Relaxed crystal structures

RhV2S4 (C2/m), relaxed in r2SCAN:
{"group": "C2/m", "cell": {"a": 12.299, "b": 3.403, "c": 5.955, "beta": 115.83}, "sites": [["Rh", "2a", 0, 0, 0], ["V", "4i", 0.2628, 0, 0.3006], ["S", "4i", 0.113, 0, 0.4448], ["S", "4i", 0.3643, 0, 0.0212]]}

Cr2TcS4 (C2/m), relaxed in r2SCAN:
{"group": "C2/m", "cell": {"a": 12.671, "b": 3.427, "c": 6.007, "beta": 120.19}, "sites": [["Tc", "2a", 0, 0, 0], ["Cr", "4i", 0.2605, 0, 0.2322], ["S", "4i", 0.1171, 0, 0.7851], ["S", "4i", 0.3653, 0, 0.7061]]}

MnMo2S4 (C2/m), relaxed in r2SCAN:
{"group": "C2/m", "cell": {"a": 13.902, "b": 3.305, "c": 5.937, "beta": 118.59}, "sites": [["Mn", "2a", 0, 0, 0], ["Mo", "4i", 0.2565, 0, 0.1995], ["S", "4i", 0.1127, 0, 0.7713], ["S", "4i", 0.3574, 0, 0.6985]]}

RhV2Se4 (C2/m), relaxed in r2SCAN:
{"group": "C2/m", "cell": {"a": 12.921, "b": 3.592, "c": 6.288, "beta": 116.13}, "sites": [["Rh", "2a", 0, 0, 0], ["V", "4i", 0.2613, 0, 0.3037], ["Se", "4i", 0.1099, 0, 0.4436], ["Se", "4i", 0.365, 0, 0.0223]]}

V3S4 (C2/m), relaxed in r2SCAN:
{"group": "C2/m", "cell": {"a": 12.696, "b": 3.401, "c": 6.013, "beta": 116.42}, "sites": [["V", "2a", 0, 0, 0], ["V", "4i", 0.2596, 0, 0.2921], ["S", "4i", 0.1165, 0, 0.4458], ["S", "4i", 0.3645, 0, 0.0232]]}
